Relaxed structures from a DFT study of these cases:
- a C vacancy near the interface of SiO2 on the polar faces of 4H-SiC
- a C vacancy with 4 N in place of 4 Si beside it near the interface of SiO2 on the polar faces of 4H-SiC

They can include metastable forms and reference structures, such as a clean host or a free molecule. Learned potentials proposed many of the starting structures, and made any amorphous part.

A periodic cell (C90H8N4O63Si116, charge +4), relaxed in r2SCAN:
281
Lattice="11.0972 0 0 -0.4268 11.089 0 -0.8096 0.6209 25.9901" pbc="T T T"
C 4.057 4.635 0.519
C 3.167 7.628 0.641
C 7.96 1.042 0.746
C 4.931 1.632 0.655
C 0.967 5.3 0.745
C 6.157 6.865 0.718
C 8.276 9.028 0.715
C 10.846 0.113 0.777
C 1.879 2.383 0.778
C 10.008 3.05 0.806
C 7.03 3.894 0.797
C 9.188 6.067 0.832
C 0.183 8.289 0.83
C 5.303 9.814 0.799
C 2.313 10.562 0.774
Si 3.623 2.9 1.221
Si 2.755 5.859 1.175
Si 6.589 2.177 1.34
Si 5.732 5.136 1.294
Si 4.873 8.085 1.339
Si 7.032 10.322 1.267
Si 1.45 0.66 1.38
Si 0.597 3.578 1.396
Si 8.736 4.317 1.401
Si 7.849 7.328 1.363
Si 1.897 8.822 1.351
Si 9.979 9.504 1.385
Si 4.029 11.044 1.354
Si 9.632 1.365 1.504
Si -0.224 6.592 1.461
C 3.617 2.898 3.176
C 5.729 5.119 3.217
C 2.753 5.846 3.159
C 4.878 8.072 3.246
C 7.035 10.308 3.209
C 1.46 0.666 3.28
C 6.594 2.153 3.251
C 0.616 3.607 3.296
C 8.735 4.359 3.294
C -0.219 6.57 3.326
C 7.875 7.32 3.263
C 1.904 8.806 3.263
C 9.998 9.522 3.287
C 4.033 11.035 3.257
C 9.598 1.387 3.359
Si 6.172 0.427 3.837
Si 3.174 1.178 3.832
Si 5.308 3.396 3.817
Si 2.34 4.126 3.821
Si 4.451 6.343 3.843
Si 6.591 8.573 3.849
Si 0.206 1.892 3.939
Si 8.297 2.633 3.892
Si 10.445 4.841 3.916
Si 7.436 5.595 3.871
Si 1.502 7.073 3.875
Si 9.582 7.805 3.906
Si 3.605 9.307 3.869
Si 0.617 10.026 3.895
Si 8.722 10.749 3.912
C 5.313 3.392 5.749
C 6.17 0.419 5.762
C 3.173 1.17 5.762
C 0.194 1.887 5.842
C 8.288 2.63 5.808
C 2.349 4.119 5.767
C 10.445 4.839 5.82
C 7.441 5.595 5.791
C 4.464 6.348 5.783
C 1.505 7.071 5.797
C 9.586 7.804 5.803
C 6.589 8.573 5.772
C 3.609 9.312 5.797
C 0.621 10.029 5.817
C 8.714 10.753 5.815
Si 6.565 2.142 6.311
Si 3.623 2.879 6.326
Si 4.036 11.046 6.331
Si 1.48 0.663 6.429
Si 9.563 1.388 6.41
Si 0.65 3.616 6.406
Si 8.723 4.358 6.4
Si 5.736 5.111 6.392
Si 2.775 5.833 6.411
Si -0.213 6.577 6.393
Si 7.865 7.333 6.382
Si 4.89 8.082 6.399
Si 1.912 8.804 6.417
Si 10.005 9.529 6.418
Si 7.008 10.282 6.416
C 9.515 1.4 8.304
C 6.315 2.057 8.275
C 3.809 2.696 8.289
C 0.712 3.599 8.306
C 8.708 4.313 8.306
C 5.733 5.095 8.346
C 2.793 5.776 8.331
C -0.205 6.578 8.283
C 7.852 7.342 8.271
C 4.876 8.125 8.319
C 1.952 8.828 8.333
C 10 9.543 8.316
C 4.095 11.279 8.296
C 1.488 0.67 8.379
C 6.988 10.302 8.361
N 4.894 1.65 8.498
Si 9.147 6.118 8.847
Si 10.068 3.089 8.873
Si 6.947 3.776 8.892
Si 1.063 5.338 8.938
Si 6.157 6.854 8.92
Si 3.203 7.543 8.946
Si 0.202 8.321 8.924
Si 8.278 9.061 8.932
Si -0.688 11.27 8.934
Si 7.775 0.95 8.96
Si 2.022 2.377 8.973
Si 4.059 4.495 8.974
Si 5.265 9.885 8.978
Si 2.411 10.583 8.971
C 10.092 3.093 10.737
C 9.132 6.141 10.698
C 6.985 3.586 10.828
C 1.034 5.354 10.85
C 6.128 6.769 10.808
C 0.172 8.325 10.815
C 8.21 9.118 10.826
C -0.623 11.308 10.818
C 7.756 1.126 10.933
C 2.111 2.523 10.944
C 3.925 4.391 10.945
C 3.187 7.53 10.852
C 5.096 9.89 10.947
C 2.564 10.514 10.931
Si 8.786 4.362 11.121
Si 1.568 0.706 11.448
Si 5.737 4.984 11.438
Si -0.278 6.581 11.432
Si 7.839 7.315 11.429
Si 9.987 9.577 11.432
Si 9.619 1.461 11.509
N 6.948 2.276 11.54
Si 0.611 3.659 11.509
Si 2.719 5.829 11.511
Si 4.865 8.022 11.522
Si 1.887 8.756 11.464
Si 6.912 10.373 11.506
N 3.315 3.158 11.627
N 3.913 10.622 11.609
C 8.719 4.354 12.837
C 6.636 2.195 13.03
C 3.523 2.951 13.117
C 3.99 10.927 13.101
C 1.436 0.674 13.25
C 5.81 5.1 13.259
C -0.308 6.543 13.325
C 7.878 7.281 13.311
C 1.856 8.784 13.311
C 9.995 9.574 13.286
C 0.536 3.635 13.421
C 2.763 5.866 13.392
C 4.91 8.047 13.437
C 7.007 10.285 13.353
C 9.574 1.466 13.46
Si 5.313 3.41 13.746
Si 6.143 0.447 13.781
Si 3.139 1.136 13.772
Si 7.618 5.456 13.825
Si 8.361 2.903 13.892
Si 10.167 4.817 13.894
Si 9.573 7.833 13.881
Si 0.599 10.046 13.905
Si 0.228 1.886 14.033
Si 4.538 6.288 13.957
Si 1.382 7.077 13.956
Si 6.651 8.533 14.016
Si 8.714 10.791 13.968
Si 2.184 4.229 14.066
Si 3.524 9.169 14.055
C 8.681 4.419 15.169
O 5.946 0.652 15.372
O 3.047 1.047 15.41
O 5.363 3.478 15.384
H 1.221 7.153 15.4
O 4.817 6.074 15.545
O 9.54 7.969 15.496
O 0.72 10.247 15.524
O 7.004 8.58 15.624
O 8.726 10.546 15.581
O 0.53 1.692 15.656
O 1.95 4.447 15.664
O 3.317 8.934 15.654
Si 1.651 0.572 16.192
Si 8.503 9.038 16.178
H 8.645 4.433 16.255
Si 5.167 4.742 16.433
Si 6.171 0.792 17.009
O 2.492 6.691 17.046
Si 2.406 5.081 17.122
Si 3.075 8.208 17.135
O 7.442 1.77 17.213
H 10.471 1.804 17.177
O 3.867 4.426 17.323
O 6.312 5.058 17.505
O 6.005 10.391 17.607
O 4.863 1.486 17.674
O 8.84 9.004 17.717
O 4.542 8.157 17.767
O 1.381 11.501 17.773
O 9.982 1.449 17.926
O 2.04 9.045 18.036
Si 8.583 2.122 18.337
O 1.514 4.565 18.349
O 8.753 3.747 18.432
Si 5.616 9.088 18.528
O 8.984 6.474 18.62
Si 8.442 7.979 18.914
O 6.827 8.089 18.904
Si 1.506 10.304 18.923
Si 4.547 2.198 19.118
Si 5.91 4.985 19.136
O 2.985 2.578 19.272
O 5.481 3.461 19.395
Si 8.733 5.06 19.402
H 4.866 5.942 19.485
O 0.072 10.069 19.609
O 8.106 1.441 19.725
Si 1.881 3.673 19.684
O 4.977 9.61 19.894
O 7.242 5.23 20.01
O 2.56 10.592 20.127
O 4.98 1.144 20.243
O 0.52 2.965 20.194
O 9.089 8.557 20.257
O 9.803 4.851 20.582
Si 4.108 10.74 20.63
Si -0.993 9.704 20.785
O 2.426 4.628 20.899
Si 8.637 1.158 21.232
Si -0.539 3.588 21.273
O 9.228 10.98 21.254
O 9.483 2.469 21.693
O 1.055 6.697 21.764
O -0.206 9.047 22.044
O 7.337 0.917 22.19
Si 1.627 5.236 22.183
O 4.54 10.63 22.187
O 0.369 4.219 22.484
Si 0.201 7.66 22.745
Si 5.619 11.498 23.047
O 9.971 6.827 23.221
O 2.503 5.479 23.531
O 5.196 1.529 23.823
O 1.142 7.941 24.049
O 8.825 4.484 24.131
O 9.754 2.041 24.329
O 4.149 3.703 24.252
O 5.072 5.995 24.331
O 3.941 8.198 24.289
O 6.691 8.233 24.306
O 6.159 10.645 24.306
O -0.005 11.24 24.35
O 2.6 1.612 24.394
O 2.405 10.139 24.361
O 8.712 10.373 24.35
Si 9.595 5.899 24.476
Si 3.675 5.173 24.601
Si 4.076 2.198 24.739
Si 5.32 7.517 24.824
Si 2.441 8.575 24.762
Si 7.316 9.669 24.833
Si 1.495 11.332 24.906
Si 9.626 11.632 24.885
Si 8.791 3.133 25.051
O 7.433 2.151 25.348
O -0.096 5.679 25.316
O 8.572 6.788 25.391
H 0.977 3.023 25.672
H 6.251 4.512 25.691
H -0.645 8.856 25.724
H 4.462 10.444 25.695

A periodic cell (C90H8N4O63Si116), relaxed in r2SCAN:
281
Lattice="11.0972 0 0 -0.4268 11.089 0 -0.8096 0.6209 25.9901" pbc="T T T"
C 4.055 4.635 0.52
C 3.163 7.627 0.646
C 4.932 1.631 0.654
C 6.153 6.865 0.719
C 8.271 9.029 0.715
C 10.843 0.113 0.779
C 7.957 1.044 0.751
C 1.877 2.382 0.778
C 10.009 3.053 0.808
C 7.03 3.895 0.796
C 0.968 5.303 0.757
C 9.182 6.071 0.84
C 0.177 8.289 0.832
C 5.301 9.814 0.797
C 2.309 10.562 0.775
Si 3.621 2.897 1.242
Si 2.751 5.855 1.195
Si 5.733 5.133 1.312
Si 7.031 10.321 1.285
Si 1.45 0.661 1.397
Si 6.592 2.178 1.358
Si 0.6 3.579 1.411
Si 8.734 4.321 1.415
Si 7.848 7.324 1.374
Si 4.872 8.085 1.354
Si 1.89 8.82 1.367
Si 9.977 9.502 1.399
Si 4.029 11.042 1.371
Si 9.628 1.366 1.516
Si -0.228 6.586 1.469
C 6.59 2.153 3.244
C 3.615 2.899 3.17
C 5.724 5.117 3.214
C 2.75 5.845 3.158
C 4.874 8.073 3.243
C 7.031 10.311 3.206
C 4.028 11.035 3.248
C 1.458 0.668 3.279
C 0.613 3.607 3.294
C 8.731 4.359 3.292
C -0.223 6.57 3.326
C 7.87 7.321 3.263
C 1.9 8.806 3.26
C 9.994 9.523 3.287
C 9.596 1.388 3.356
Si 5.305 3.391 3.846
Si 2.339 4.124 3.844
Si 6.166 0.429 3.861
Si 3.176 1.178 3.859
Si 8.291 2.633 3.913
Si 10.441 4.841 3.931
Si 7.431 5.595 3.886
Si 4.448 6.342 3.86
Si 1.497 7.073 3.889
Si 9.577 7.805 3.919
Si 6.586 8.576 3.864
Si 3.602 9.31 3.888
Si 0.614 10.028 3.911
Si 8.717 10.752 3.927
Si 0.204 1.892 3.955
C 6.164 0.417 5.743
C 5.308 3.388 5.738
C 3.173 1.172 5.753
C 0.192 1.89 5.841
C 8.283 2.63 5.798
C 2.346 4.119 5.761
C 10.439 4.84 5.818
C 7.434 5.595 5.787
C 4.459 6.346 5.778
C 1.499 7.073 5.795
C 9.58 7.808 5.802
C 6.584 8.575 5.771
C 3.605 9.313 5.787
C 0.618 10.033 5.814
C 8.709 10.756 5.814
Si 1.488 0.671 6.45
Si 9.557 1.396 6.428
Si 6.557 2.134 6.368
Si 3.625 2.876 6.382
Si 0.651 3.619 6.424
Si 8.714 4.352 6.417
Si 5.725 5.098 6.412
Si 2.77 5.83 6.426
Si -0.218 6.577 6.407
Si 7.856 7.332 6.396
Si 4.88 8.085 6.414
Si 1.913 8.809 6.432
Si 10.001 9.536 6.431
Si 6.995 10.292 6.435
Si 4.035 11.05 6.383
C 6.354 2.067 8.243
C 9.517 1.404 8.306
C 3.782 2.719 8.278
C 0.702 3.606 8.306
C 8.698 4.319 8.3
C 5.72 5.093 8.328
C 2.783 5.784 8.329
C -0.214 6.583 8.282
C 7.845 7.344 8.27
C 4.87 8.123 8.316
C 1.943 8.832 8.329
C 9.997 9.549 8.314
C 4.082 11.251 8.273
C 1.491 0.678 8.369
C 6.981 10.308 8.354
N 4.883 1.652 8.616
Si 10.057 3.099 8.887
Si 6.925 3.758 8.921
Si 1.058 5.341 8.948
Si 9.139 6.113 8.859
Si 6.145 6.841 8.924
Si 0.199 8.325 8.932
Si 8.268 9.07 8.935
Si -0.678 11.283 8.941
Si 7.762 0.968 8.986
Si 2.028 2.39 9.001
Si 4.048 4.487 8.998
Si 3.195 7.549 8.955
Si 5.25 9.895 8.999
Si 2.422 10.594 8.993
C 10.079 3.111 10.741
C 9.131 6.141 10.703
C 6.997 3.636 10.806
C 1.026 5.366 10.85
C 6.126 6.761 10.805
C 3.178 7.538 10.849
C 0.17 8.324 10.814
C 8.216 9.117 10.823
C -0.606 11.314 10.818
C 7.79 1.108 10.938
C 2.53 10.51 10.925
C 2.071 2.534 10.952
C 3.919 4.438 10.952
C 5.117 9.859 10.952
Si 8.736 4.349 11.128
Si 1.597 0.72 11.43
Si 5.734 4.962 11.414
Si -0.28 6.582 11.424
Si 7.836 7.313 11.416
Si 1.9 8.79 11.447
Si 9.996 9.585 11.419
Si 9.607 1.46 11.491
N 6.884 2.238 11.523
Si 0.618 3.649 11.493
Si 2.735 5.825 11.493
Si 4.87 8.034 11.501
Si 6.908 10.384 11.48
N 3.381 3.104 11.602
N 3.942 10.668 11.595
C 8.743 4.367 12.847
C 6.668 2.204 13.069
C 4 10.92 13.137
C 3.519 2.966 13.179
C 1.46 0.682 13.251
C 5.812 5.089 13.256
C -0.301 6.552 13.322
C 7.88 7.288 13.306
C 1.861 8.789 13.308
C 10.002 9.581 13.282
C 7.01 10.294 13.344
C 0.545 3.647 13.427
C 2.761 5.872 13.387
C 4.911 8.039 13.431
C 9.595 1.475 13.457
Si 5.319 3.386 13.737
Si 6.141 0.469 13.766
Si 3.175 1.151 13.764
Si 7.623 5.449 13.813
Si 8.351 2.897 13.875
Si 10.181 4.815 13.884
Si 4.539 6.28 13.925
Si 1.4 7.081 13.929
Si 9.581 7.834 13.858
Si 0.618 10.054 13.881
Si 8.718 10.808 13.94
Si 0.241 1.895 14.005
Si 2.227 4.203 14.023
Si 6.646 8.542 13.986
Si 3.545 9.202 14.018
C 8.693 4.428 15.17
O 5.963 0.631 15.387
O 3.057 1.048 15.423
O 5.391 3.476 15.401
H 1.233 7.158 15.377
O 4.803 6.075 15.539
O 9.539 7.975 15.486
O 0.725 10.241 15.52
O 6.995 8.591 15.616
O 3.333 8.936 15.646
O 8.726 10.559 15.571
O 0.52 1.685 15.656
O 1.986 4.444 15.651
Si 8.499 9.046 16.135
Si 1.655 0.574 16.155
H 8.66 4.467 16.254
Si 5.177 4.747 16.404
Si 6.173 0.797 16.989
H 10.423 1.694 17.072
Si 2.429 5.079 17.082
O 2.504 6.692 17.073
Si 3.082 8.211 17.094
O 7.435 1.782 17.236
O 3.894 4.44 17.343
O 6.314 5.074 17.504
O 6.012 10.413 17.643
O 4.868 1.49 17.679
O 8.827 9.009 17.692
O 4.536 8.169 17.78
O 1.379 11.502 17.757
O 9.996 1.468 17.91
O 2.052 9.038 18.034
Si 8.594 2.125 18.322
O 1.535 4.571 18.331
O 8.755 3.747 18.463
Si 5.615 9.097 18.523
O 8.984 6.481 18.629
Si 8.44 7.994 18.885
O 6.825 8.097 18.916
Si 1.521 10.31 18.887
Si 4.553 2.208 19.107
Si 5.899 4.997 19.113
O 2.99 2.579 19.29
O 5.479 3.473 19.409
Si 8.719 5.069 19.406
H 4.861 5.951 19.488
O 0.096 10.073 19.613
O 8.139 1.441 19.724
Si 1.888 3.69 19.66
O 4.99 9.61 19.909
O 7.227 5.244 20.007
O 2.572 10.603 20.106
O 4.99 1.157 20.241
O 0.519 2.994 20.18
O 9.095 8.572 20.232
O 9.784 4.864 20.6
Si 4.116 10.751 20.617
Si -0.979 9.703 20.771
O 2.428 4.636 20.892
Si 8.654 1.158 21.23
Si -0.537 3.601 21.265
O 9.245 10.979 21.258
O 9.502 2.469 21.692
O 1.053 6.696 21.764
O -0.211 9.034 22.037
O 7.346 0.923 22.181
Si 1.637 5.237 22.182
O 4.54 10.65 22.18
O 0.377 4.22 22.477
Si 0.199 7.653 22.753
Si 5.622 11.512 23.046
O 9.971 6.819 23.224
O 2.511 5.481 23.526
O 5.2 1.548 23.814
O 1.145 7.938 24.045
O 8.838 4.477 24.126
O 4.133 3.701 24.244
O 9.76 2.042 24.33
O 5.065 5.998 24.325
O 3.933 8.194 24.289
O 6.674 8.245 24.3
O 8.707 10.38 24.348
O 6.163 10.652 24.293
O -0.006 11.245 24.349
O 2.612 1.597 24.385
O 2.39 10.131 24.357
Si 9.597 5.897 24.495
Si 3.672 5.172 24.62
Si 4.079 2.199 24.754
Si 5.314 7.518 24.84
Si 2.437 8.573 24.783
Si 7.312 9.674 24.847
Si 1.492 11.329 24.922
Si 9.626 11.634 24.902
Si 8.797 3.133 25.065
O 7.441 2.149 25.342
O -0.09 5.679 25.313
O 8.556 6.78 25.382
H 0.977 3.016 25.673
H 6.255 4.51 25.691
H -0.653 8.857 25.727
H 4.463 10.441 25.694

A periodic cell (C90H8N4O63Si116, charge +4, net moment 2 μB), relaxed in r2SCAN:
281
Lattice="11.0972 0 0 -0.4268 11.089 0 -0.8096 0.6209 25.9901" pbc="T T T"
C 4.049 4.637 0.519
C 3.164 7.631 0.64
C 7.956 1.045 0.743
C 4.925 1.634 0.654
C 0.956 5.296 0.739
C 6.156 6.866 0.717
C 8.274 9.031 0.713
C 10.842 0.115 0.775
C 1.874 2.386 0.777
C 10.002 3.049 0.804
C 7.022 3.894 0.795
C 9.187 6.062 0.82
C 0.181 8.292 0.829
C 5.299 9.817 0.796
C 2.308 10.566 0.772
Si 3.617 2.902 1.228
Si 2.752 5.868 1.183
Si 6.581 2.178 1.346
Si 5.726 5.139 1.3
Si 4.87 8.09 1.343
Si 7.026 10.325 1.27
Si 1.445 0.663 1.385
Si 0.587 3.575 1.404
Si 8.727 4.314 1.405
Si 7.842 7.339 1.369
Si 1.894 8.829 1.356
Si 9.973 9.51 1.39
Si 4.023 11.047 1.359
Si 9.625 1.365 1.508
Si -0.227 6.606 1.471
C 6.587 2.155 3.248
C 3.611 2.901 3.175
C 5.722 5.121 3.216
C 2.745 5.849 3.159
C 4.872 8.076 3.245
C 7.029 10.312 3.205
C 1.454 0.671 3.28
C 0.609 3.61 3.296
C 8.728 4.362 3.292
C -0.226 6.573 3.327
C 7.871 7.322 3.263
C 1.898 8.81 3.263
C 9.993 9.526 3.287
C 4.026 11.038 3.254
C 9.592 1.391 3.359
Si 6.165 0.43 3.843
Si 3.17 1.181 3.84
Si 5.302 3.397 3.827
Si 2.335 4.128 3.828
Si 4.446 6.346 3.848
Si 0.2 1.894 3.944
Si 8.288 2.636 3.898
Si 10.437 4.843 3.921
Si 7.428 5.598 3.876
Si 1.497 7.079 3.881
Si 9.574 7.812 3.913
Si 6.584 8.579 3.852
Si 3.6 9.313 3.874
Si 0.611 10.032 3.9
Si 8.715 10.753 3.915
C 5.306 3.394 5.746
C 6.163 0.421 5.753
C 3.166 1.174 5.762
C 0.187 1.892 5.844
C 8.279 2.634 5.807
C 2.342 4.122 5.769
C 10.436 4.844 5.821
C 7.433 5.599 5.791
C 4.457 6.351 5.783
C 1.497 7.075 5.798
C 9.578 7.81 5.805
C 6.582 8.577 5.772
C 3.602 9.316 5.796
C 0.614 10.034 5.818
C 8.707 10.758 5.816
Si 6.557 2.141 6.327
Si 3.619 2.882 6.336
Si 4.031 11.051 6.34
Si 1.475 0.669 6.434
Si 9.555 1.394 6.415
Si 0.643 3.621 6.411
Si 8.713 4.36 6.405
Si 5.726 5.111 6.397
Si 2.768 5.837 6.414
Si -0.221 6.581 6.398
Si 7.857 7.337 6.386
Si 4.881 8.087 6.401
Si 1.906 8.81 6.42
Si 9.997 9.536 6.422
Si 6.998 10.289 6.419
C 9.507 1.406 8.307
C 6.328 2.067 8.261
C 3.796 2.704 8.292
C 0.702 3.606 8.308
C 8.697 4.319 8.31
C 5.722 5.101 8.345
C 2.783 5.783 8.333
C -0.214 6.585 8.285
C 7.843 7.347 8.273
C 4.868 8.13 8.32
C 1.943 8.834 8.334
C 9.993 9.55 8.318
C 4.083 11.276 8.289
C 1.48 0.677 8.382
C 6.979 10.308 8.362
N 4.88 1.656 8.509
Si 10.057 3.096 8.878
Si 6.933 3.776 8.902
Si 1.054 5.345 8.941
Si 9.138 6.122 8.852
Si 6.148 6.856 8.922
Si 3.195 7.55 8.948
Si 0.194 8.328 8.927
Si 8.27 9.068 8.934
Si -0.694 11.279 8.938
Si 7.765 0.959 8.965
Si 2.012 2.386 8.978
Si 4.049 4.502 8.977
Si 5.256 9.89 8.978
Si 2.404 10.59 8.972
C 10.081 3.103 10.742
C 9.126 6.147 10.703
C 6.974 3.606 10.823
C 6.122 6.774 10.811
C 0.169 8.333 10.818
C 8.207 9.123 10.829
C -0.626 11.317 10.822
C 7.753 1.126 10.937
C 2.1 2.533 10.948
C 1.027 5.363 10.852
C 3.18 7.537 10.854
C 2.551 10.526 10.928
C 3.917 4.402 10.954
C 5.095 9.893 10.953
Si 8.768 4.367 11.13
Si 5.731 4.986 11.441
Si -0.283 6.588 11.434
Si 7.835 7.32 11.432
Si 9.985 9.584 11.435
Si 1.567 0.718 11.451
Si 9.616 1.467 11.516
N 6.953 2.278 11.55
Si 0.603 3.666 11.509
Si 2.714 5.838 11.511
Si 4.862 8.022 11.525
Si 1.885 8.768 11.464
Si 6.912 10.376 11.51
N 3.314 3.165 11.629
N 3.914 10.615 11.616
C 8.725 4.364 12.846
C 6.642 2.201 13.035
C 3.523 2.957 13.129
C 3.993 10.935 13.1
C 1.436 0.681 13.254
C 5.81 5.104 13.263
C -0.309 6.552 13.328
C 7.877 7.287 13.315
C 1.854 8.793 13.314
C 9.994 9.581 13.29
C 0.537 3.643 13.425
C 2.761 5.873 13.392
C 4.908 8.05 13.44
C 7.008 10.289 13.357
C 9.575 1.474 13.468
Si 6.149 0.453 13.785
Si 3.139 1.143 13.773
Si 5.315 3.414 13.751
Si 7.619 5.461 13.83
Si 8.367 2.913 13.899
Si 10.171 4.824 13.897
Si 9.573 7.838 13.883
Si 0.598 10.053 13.907
Si 0.23 1.894 14.036
Si 4.538 6.29 13.958
Si 1.385 7.083 13.954
Si 6.651 8.537 14.02
Si 8.716 10.798 13.972
Si 2.191 4.232 14.059
Si 3.524 9.169 14.056
C 8.681 4.427 15.178
O 5.943 0.656 15.375
O 3.05 1.046 15.412
O 5.369 3.483 15.39
H 1.226 7.162 15.398
O 4.816 6.078 15.548
O 9.538 7.975 15.499
O 0.719 10.252 15.527
O 7.002 8.586 15.628
O 8.724 10.552 15.585
O 0.532 1.699 15.66
O 1.962 4.448 15.661
O 3.319 8.943 15.656
Si 1.652 0.577 16.192
Si 8.502 9.044 16.18
H 8.647 4.443 16.263
Si 5.17 4.747 16.435
Si 6.17 0.798 17.01
O 2.494 6.695 17.048
Si 2.41 5.084 17.118
Si 3.073 8.212 17.135
O 7.442 1.775 17.214
H 10.467 1.797 17.172
O 3.871 4.432 17.329
O 6.313 5.065 17.51
O 6.004 10.398 17.611
O 4.864 1.493 17.677
O 8.839 9.01 17.72
O 4.538 8.164 17.771
O 1.383 11.506 17.774
O 9.983 1.455 17.931
O 2.036 9.048 18.036
Si 8.582 2.127 18.337
O 1.515 4.569 18.345
O 8.75 3.751 18.437
Si 5.615 9.094 18.53
O 8.983 6.479 18.622
Si 8.44 7.985 18.915
O 6.825 8.094 18.906
Si 1.505 10.308 18.921
Si 4.546 2.205 19.12
Si 5.908 4.992 19.139
O 2.984 2.582 19.275
O 5.479 3.467 19.401
Si 8.729 5.066 19.404
H 4.864 5.949 19.489
O 0.071 10.075 19.611
O 8.104 1.446 19.726
Si 1.88 3.679 19.68
O 4.979 9.615 19.898
O 7.24 5.237 20.015
O 2.559 10.594 20.126
O 4.978 1.149 20.246
O 0.518 2.973 20.194
O 9.087 8.562 20.259
O 9.8 4.858 20.585
Si 4.106 10.745 20.629
Si -0.995 9.71 20.783
O 2.423 4.633 20.898
Si 8.635 1.163 21.232
Si -0.542 3.593 21.271
O 9.225 10.985 21.256
O 9.481 2.475 21.694
O 1.052 6.702 21.763
O -0.21 9.053 22.045
O 7.336 0.923 22.192
Si 1.624 5.24 22.181
O 4.534 10.636 22.188
O 0.364 4.226 22.486
Si 0.199 7.667 22.742
Si 5.615 11.502 23.045
O 9.966 6.831 23.216
O 2.496 5.483 23.533
O 5.195 1.531 23.829
O 1.138 7.944 24.049
O 8.819 4.485 24.131
O 9.751 2.042 24.328
O 4.144 3.705 24.251
O 5.068 5.996 24.331
O 3.939 8.2 24.289
O 6.693 8.228 24.308
O 8.71 10.373 24.349
O 6.154 10.641 24.301
O -0.008 11.241 24.348
O 2.597 1.614 24.392
O 2.402 10.141 24.36
Si 9.588 5.899 24.463
Si 3.67 5.174 24.6
Si 4.073 2.2 24.74
Si 5.317 7.518 24.823
Si 2.438 8.578 24.761
Si 7.313 9.671 24.831
Si 1.492 11.335 24.905
Si 9.623 11.632 24.883
Si 8.786 3.131 25.049
O 7.43 2.148 25.346
O -0.109 5.709 25.322
O 8.573 6.79 25.394
H 0.972 3.022 25.672
H 6.246 4.508 25.689
H -0.649 8.857 25.724
H 4.459 10.444 25.692
